Relaxed structures: Cu(111) on TaN-ended Ta2N(10−11) (ε-Fe2N structure)

The metal film is strained to fit the substrate, and the learned potential PET-MAD placed it. DFT then relaxed the substrate's upper half and the film's two nearest planes, with the rest of the film rigid.

The substrate's slab alone (18 N and 36 Ta atoms), relaxed in r2SCAN+rVV10:
54
Lattice="1.9307 4.9132 0 -12.5026 4.9132 0 0 0 28.2302" pbc="T T F"
Ta -0.209 1.63 5.5
Ta -5.495 6.543 5.5
Ta -2.83 2.124 5.998
Ta -8.116 7.037 5.998
Ta -5.138 3.947 6.497
Ta -10.424 8.86 6.497
N -10.296 4.065 6.634
N -3.08 4.065 6.634
Ta -8.202 4.128 6.986
Ta -0.985 4.128 6.986
N -6.705 2.659 7.172
N 0.511 2.659 7.172
Ta -10.539 6.01 7.468
Ta -3.323 6.01 7.468
N -8.396 6.125 7.834
N -1.179 6.125 7.834
Ta -0.962 1.324 8.128
Ta -6.248 6.237 8.128
Ta -3.303 3.172 8.697
Ta -8.588 8.086 8.697
Ta -6.253 3.393 9.16
Ta 0.963 3.393 9.16
Ta -8.595 5.267 9.782
Ta -1.378 5.267 9.782
N -1.171 0.46 10.05
N -6.457 5.373 10.05
Ta -11.521 5.484 10.294
Ta -4.304 5.484 10.294
N -10.052 3.951 10.628
N -2.835 3.951 10.628
Ta -1.385 2.418 10.946
Ta -6.67 7.331 10.946
N 0.745 2.496 11.16
N -4.541 7.409 11.16
Ta -4.337 2.642 11.402
Ta -9.623 7.555 11.402
Ta -6.62 4.455 11.96
Ta 0.597 4.455 11.96
Ta -9.734 4.741 12.601
Ta -2.517 4.741 12.601
Ta 0.536 1.647 13.154
Ta -4.749 6.56 13.154
N -9.833 6.674 13.43
N -2.616 6.674 13.43
Ta -2.412 1.762 13.544
Ta -7.698 6.675 13.544
N -6.145 5.206 14.004
N 1.072 5.206 14.004
Ta -4.651 3.685 14.09
Ta -9.937 8.598 14.09
Ta -7.774 3.898 14.406
Ta -0.558 3.898 14.406
N -2.6 3.581 14.55
N -7.886 8.494 14.55

The strained film alone (48 Cu atoms), relaxed in r2SCAN+rVV10:
48
Lattice="1.9307 4.9132 0 -12.5026 4.9132 0 0 0 28.2302" pbc="T T F"
Cu -3.105 1.864 16.921
Cu -0.538 2.273 16.921
Cu -7.272 3.502 16.921
Cu -4.706 3.911 16.921
Cu -2.139 4.321 16.921
Cu 0.427 4.73 16.921
Cu -11.44 5.139 16.921
Cu -8.873 5.549 16.921
Cu -6.307 5.958 16.921
Cu -3.741 6.368 16.921
Cu -10.475 7.596 16.921
Cu -7.908 8.005 16.921
Cu -1.702 1.311 18.901
Cu -5.87 2.949 18.901
Cu -3.303 3.358 18.901
Cu -0.737 3.768 18.901
Cu -10.037 4.587 18.901
Cu -7.471 4.996 18.901
Cu -4.904 5.406 18.901
Cu -2.338 5.815 18.901
Cu -11.638 6.634 18.901
Cu -9.072 7.043 18.901
Cu -6.505 7.453 18.901
Cu -10.673 9.09 18.901
Cu -0.3 0.76 20.902
Cu -4.467 2.398 20.902
Cu -1.901 2.807 20.902
Cu 0.666 3.216 20.902
Cu -8.635 4.035 20.902
Cu -6.068 4.445 20.902
Cu -3.502 4.854 20.902
Cu -0.936 5.264 20.902
Cu -10.236 6.082 20.902
Cu -7.67 6.492 20.902
Cu -5.103 6.901 20.902
Cu -9.271 8.539 20.902
Cu -3.078 1.852 22.958
Cu -0.512 2.261 22.958
Cu -7.246 3.489 22.958
Cu -4.679 3.899 22.958
Cu -2.113 4.308 22.958
Cu 0.454 4.718 22.958
Cu -11.413 5.127 22.958
Cu -8.847 5.537 22.958
Cu -6.28 5.946 22.958
Cu -3.714 6.355 22.958
Cu -10.448 7.584 22.958
Cu -7.881 7.993 22.958
